Relaxed structures: P-3m1 HfS2(0001) on Fd-3m Ge(111)

4 cells of HfS2(0001) on 3 of Ge(111), with [2-1-10] along [1-21]; the film is strained by −4.5% and −4.5% in the plane and +4.3% along its normal. The learned potential PET-MAD placed the film on the substrate, for up to three pairs of terminations. DFT then relaxed up to 6 Å on each side of the interface, with the rest of the substrate held and the rest of the film rigid, and the same atoms of each slab alone.

The strained slab of P-3m1 HfS2(0001) alone (16 Hf and 32 S atoms), relaxed in r2SCAN+rVV10:
48
Lattice="0 6.9296 0 -6.0012 -3.4648 0 0 0 34.56" pbc="T T F"
S -3.971 -2.271 6.639
S -0.968 -0.538 6.64
S -3.972 1.194 6.64
S -0.969 2.927 6.639
Hf -4.966 -0.542 8.154
Hf -1.966 1.191 8.152
Hf -4.966 2.922 8.156
Hf -1.967 4.657 8.15
S -5.972 -2.269 9.661
S -2.971 -0.538 9.661
S -5.972 1.195 9.662
S -2.969 2.927 9.661
S -3.973 -2.27 12.699
S -0.972 -0.537 12.699
S -3.973 1.195 12.699
S -0.972 2.928 12.699
Hf -4.973 -0.537 14.211
Hf -1.972 1.196 14.211
Hf -4.973 2.928 14.211
Hf -1.972 4.661 14.211
S -5.976 -2.268 15.723
S -2.975 -0.536 15.723
S -5.976 1.196 15.723
S -2.975 2.929 15.723
S -3.973 -2.27 18.839
S -0.972 -0.537 18.839
S -3.973 1.195 18.839
S -0.972 2.928 18.839
Hf -4.973 -0.537 20.351
Hf -1.972 1.196 20.351
Hf -4.973 2.928 20.351
Hf -1.972 4.661 20.351
S -5.976 -2.268 21.864
S -2.975 -0.536 21.864
S -5.976 1.196 21.864
S -2.975 2.929 21.864
S -3.971 -2.261 24.902
S -0.97 -0.528 24.902
S -3.971 1.204 24.902
S -0.97 2.936 24.902
Hf -4.972 -0.533 26.409
Hf -1.972 1.199 26.409
Hf -4.972 2.932 26.409
Hf -1.972 4.664 26.409
S -5.975 -2.263 27.921
S -2.975 -0.53 27.921
S -5.975 1.202 27.921
S -2.975 2.935 27.921
